Relaxed surfaces of Mg2Ge5N8 (P21/m)

Miller indices refer to the conventional cell with roughly a = 11.1 Å, b = 6.2 Å, c = 5.2 Å, beta = 90.6°. A slab's termination, or an adsorbate's site, needn't be the most stable one. Unless it was free, the lattice is the bulk crystal's, which may come from another functional.

A (100) slab (10 Ge, 4 Mg and 16 N atoms), relaxed in r2SCAN:
30
Lattice="5.103 0 0 0 6.2513 0 0 0 23.5097" pbc="T T F"
N 3.88 4.688 7.206
Mg 1.821 1.563 7.293
N 3.816 1.563 7.312
Mg 1.86 4.688 7.359
Ge 4.342 3.132 8.151
Ge 4.342 6.245 8.151
N 1.095 0.025 8.281
N 1.095 3.1 8.281
N 3.623 3.244 9.9
N 3.623 6.133 9.9
Ge 1.778 0.001 10.02
Ge 1.778 3.125 10.02
N 1.051 4.688 10.741
Ge 4.303 4.688 10.842
N 1.327 1.563 10.913
N 3.776 4.688 12.597
Ge 0.8 1.563 12.668
N 4.052 1.563 12.769
Ge 3.325 3.127 13.49
Ge 3.325 6.25 13.49
N 1.48 0.118 13.61
N 1.48 3.007 13.61
N 4.008 3.151 15.228
N 4.008 6.226 15.228
Ge 0.761 0.007 15.358
Ge 0.761 3.119 15.358
Mg 3.243 1.563 16.15
N 1.287 4.688 16.198
Mg 3.282 4.688 16.217
N 1.223 1.563 16.304

A (110) slab (20 Ge, 8 Mg and 32 N atoms), relaxed in r2SCAN:
60
Lattice="5.103 0 0 0.4561 12.7879 0 0 0 23.6115" pbc="T T F"
N 1.118 1.424 7.226
Mg 3.799 4.92 7.161
N 1.809 11.181 7.244
N 1.789 5.056 7.284
N 1.937 8.195 7.381
Ge 4.506 1.5 7.585
Ge 3.705 8.23 7.599
N 4.496 6.663 7.917
Mg 1.732 3.207 8.044
Ge 1.272 6.541 8.074
Ge 2.208 12.663 8.084
N 3.902 3.128 8.166
Ge 1.281 9.824 8.184
N 3.614 0.095 8.28
N 4.519 9.64 8.334
N 1.062 0.095 9.889
N 1.936 9.573 9.934
N 1.112 3.015 10.045
Ge 4.376 3.082 10.048
Mg 3.843 6.462 9.972
N 1.67 6.596 9.955
Ge 4.789 12.765 10.024
Ge 3.762 9.753 10.065
N 3.627 1.539 10.76
Mg 1.722 4.755 10.838
N 4.442 8.22 10.848
Ge 1.773 1.494 10.855
N 3.832 4.622 10.94
Ge 1.191 8.16 10.855
N 4.238 11.292 10.942
N 1.322 1.495 12.669
N 1.727 8.166 12.672
N 1.117 4.568 12.763
Ge 4.368 4.628 12.757
Mg 3.837 8.033 12.774
Ge 3.786 11.294 12.756
N 1.932 11.249 12.851
Ge 1.797 3.035 13.546
Ge 0.77 0.023 13.587
Mg 1.716 6.326 13.639
Ge 1.183 9.706 13.564
N 4.447 9.773 13.566
N 3.623 3.215 13.677
N 3.889 6.192 13.656
N 4.497 12.693 13.723
N 1.04 3.148 15.277
N 1.945 12.693 15.331
Ge 4.278 2.964 15.427
N 1.657 9.66 15.446
Ge 3.351 0.125 15.528
Ge 4.287 6.247 15.537
Mg 3.827 9.581 15.568
N 1.063 6.125 15.694
Ge 1.854 4.558 16.013
Ge 1.053 11.287 16.026
N 3.622 4.593 16.23
N 3.77 7.732 16.327
N 3.75 1.607 16.367
N 4.441 11.364 16.385
Mg 1.76 7.868 16.45

A (310) slab (40 Ge, 16 Mg and 64 N atoms), relaxed in r2SCAN:
120
Lattice="5.103 0 0 0.4561 21.821 0 0 0 30.2078" pbc="T T F"
N 3.893 1.007 7.148
Mg 1.873 0.797 7.191
N 1.541 20.78 7.174
Ge 4.938 21.127 7.445
N 1.798 18.164 8.743
Ge 2.186 19.87 8.708
N 4.049 20.185 8.719
N 1.116 1.791 8.811
Ge 4.359 1.884 8.792
Mg 1.823 3.636 8.811
N 3.82 3.646 8.863
N 1.5 21.013 10.133
N 3.625 0.848 10.191
Ge 1.283 17.404 10.216
Ge 1.772 0.885 10.326
Ge 4.768 20.941 10.301
Ge 4.347 4.574 10.391
N 3.881 6.393 10.386
N 1.935 15.577 10.353
N 4.518 17.297 10.422
N 1.102 4.468 10.453
Mg 1.857 6.317 10.516
Ge 3.704 15.708 10.54
N 4.485 14.504 11.599
Ge 1.262 14.481 11.791
N 4.23 20.067 11.808
N 1.321 1.797 11.891
N 3.624 3.768 11.944
Mg 3.79 12.608 11.882
N 1.761 12.781 11.874
N 1.944 18.055 11.853
Ge 3.772 18.284 11.856
Ge 1.779 3.596 11.964
Ge 4.344 7.241 11.999
N 1.1 7.218 12.127
N 3.816 9.024 12.134
Mg 1.808 9.076 12.099
N 4.448 17.335 13.299
Ge 0.788 0.908 13.404
N 1.047 4.572 13.386
N 3.622 6.246 13.439
N 1.667 15.477 13.388
Ge 1.199 17.296 13.362
Ge 3.782 20.967 13.375
N 4.042 0.864 13.501
Ge 4.3 4.521 13.503
Mg 3.848 15.373 13.483
N 1.933 21.001 13.491
Ge 1.774 6.284 13.605
Mg 1.715 11.76 13.614
Ge 4.358 9.843 13.71
N 3.891 11.668 13.692
N 1.104 9.809 13.786
N 4.458 20.036 14.803
N 1.475 1.667 14.95
Ge 3.323 1.812 14.945
N 1.729 18.23 14.914
Ge 1.198 20.035 14.909
N 3.774 3.617 15.009
Mg 3.841 18.143 15.052
N 1.329 7.128 15.199
Mg 1.718 14.423 15.156
Ge 1.78 8.934 15.263
N 3.628 9.078 15.258
Ge 4.361 12.531 15.299
N 3.83 14.336 15.294
N 1.101 12.53 15.405
N 3.999 0.936 16.422
Ge 0.745 0.902 16.498
N 1.668 20.898 16.515
Ge 3.329 4.461 16.603
Mg 3.844 20.807 16.594
Ge 0.803 6.225 16.705
N 1.061 9.881 16.707
N 3.626 11.565 16.717
Mg 1.711 17.193 16.724
N 1.481 4.5 16.769
N 4.056 6.173 16.822
Ge 4.315 9.837 16.804
Ge 1.777 11.599 16.833
Ge 4.36 15.27 16.846
N 3.892 17.089 16.82
N 1.111 15.231 16.909
N 1.287 1.721 18.074
Mg 3.295 1.669 18.109
N 4.003 3.527 18.08
Ge 0.759 3.504 18.209
Ge 3.324 7.149 18.243
N 1.479 6.977 18.264
N 3.782 8.948 18.316
N 3.798 19.785 18.334
Mg 1.77 19.959 18.326
N 1.329 12.499 18.4
Ge 1.787 14.282 18.352
N 3.615 14.512 18.355
Ge 4.297 18.085 18.417
N 1.074 18.063 18.609
Mg 3.246 4.428 19.692
Ge 1.855 16.858 19.667
N 1.222 4.352 19.822
Ge 0.756 6.171 19.817
N 4.001 6.278 19.755
N 1.041 15.27 19.786
Ge 3.331 9.86 19.882
Ge 0.791 11.625 19.907
N 3.624 16.989 19.855
N 1.478 9.897 20.017
Ge 4.276 15.162 19.992
N 4.059 11.553 20.075
N 1.283 7.099 21.345
Mg 3.28 7.11 21.396
Ge 0.744 8.861 21.415
N 3.987 8.954 21.397
N 1.51 12.381 21.489
Ge 3.373 12.696 21.5
N 3.761 14.402 21.465
Ge 0.621 11.439 22.763
Mg 3.23 9.948 23.017
N 4.019 11.786 23.034
N 1.21 9.739 23.059

A (210) slab (30 Ge, 12 Mg and 48 N atoms), relaxed in r2SCAN:
90
Lattice="5.103 0 0 0.4561 16.756 0 0 0 27.9367" pbc="T T F"
N 1.545 16.669 7.059
Ge 4.486 0.194 7.392
Mg 1.874 1.717 7.429
N 3.897 1.92 7.424
N 1.804 13.797 8.09
Ge 2.189 15.478 8.387
N 4.052 15.784 8.464
N 1.122 2.382 9.214
Ge 4.364 2.461 9.201
N 1.937 10.953 9.167
Ge 3.706 11.046 9.375
Ge 1.285 12.77 9.39
Mg 1.815 4.214 9.581
N 3.824 4.175 9.638
N 4.521 12.626 9.573
N 1.501 16.322 10.004
Mg 3.792 7.748 10.078
N 1.765 7.916 10.105
N 4.488 9.659 10.178
Ge 4.769 16.22 10.163
N 3.627 1.183 10.383
Ge 1.265 9.597 10.36
Ge 1.773 1.188 10.522
N 1.945 13.088 11.124
Ge 3.773 13.312 11.172
Ge 4.367 4.685 11.343
N 1.113 4.626 11.38
N 4.234 15.069 11.476
Mg 1.719 6.574 11.609
N 3.897 6.475 11.672
N 1.669 10.259 12.123
N 1.325 1.742 12.246
Mg 3.849 10.14 12.196
N 4.449 12.099 12.402
Ge 1.2 12.046 12.455
Ge 1.786 3.49 12.672
N 3.633 3.636 12.708
Ge 3.78 15.631 13.193
N 1.932 15.633 13.314
Ge 4.363 7.006 13.419
N 1.103 6.979 13.52
Ge 0.787 0.588 13.559
N 4.042 0.529 13.665
Mg 1.719 8.884 13.654
N 3.831 8.774 13.772
N 1.728 12.647 14.165
N 1.061 4.135 14.272
Mg 3.84 12.537 14.283
Ge 4.316 4.077 14.377
N 4.456 14.442 14.417
Ge 1.196 14.414 14.517
N 3.627 5.788 14.622
Ge 1.779 5.789 14.744
N 1.47 1.029 15.229
Ge 3.317 1.174 15.265
N 1.11 9.322 15.534
Ge 4.359 9.374 15.482
N 3.778 2.922 15.69
Mg 1.711 11.28 15.741
N 3.89 11.161 15.814
Mg 3.84 14.846 16.327
N 1.662 14.946 16.265
N 1.325 6.351 16.46
N 3.99 0.038 16.556
Ge 1.192 16.735 16.593
Ge 1.786 8.108 16.765
N 3.614 8.332 16.812
Ge 3.33 3.476 17.415
N 1.476 3.482 17.553
Ge 4.294 11.823 17.576
Ge 0.79 5.2 17.774
N 1.071 11.761 17.759
N 3.794 13.505 17.832
N 4.058 5.099 17.933
Mg 1.767 13.672 17.859
N 1.279 0.49 18.299
Mg 3.288 0.451 18.356
N 1.038 8.794 18.363
Ge 4.274 8.65 18.547
Ge 1.853 10.374 18.562
Ge 0.739 2.204 18.736
N 3.981 2.282 18.723
N 3.622 10.467 18.77
N 1.507 5.636 19.472
Ge 3.37 5.942 19.55
N 3.755 7.624 19.847
N 1.206 2.744 20.513
Mg 3.229 2.947 20.508
Ge 0.617 4.471 20.545
N 4.014 4.751 20.878
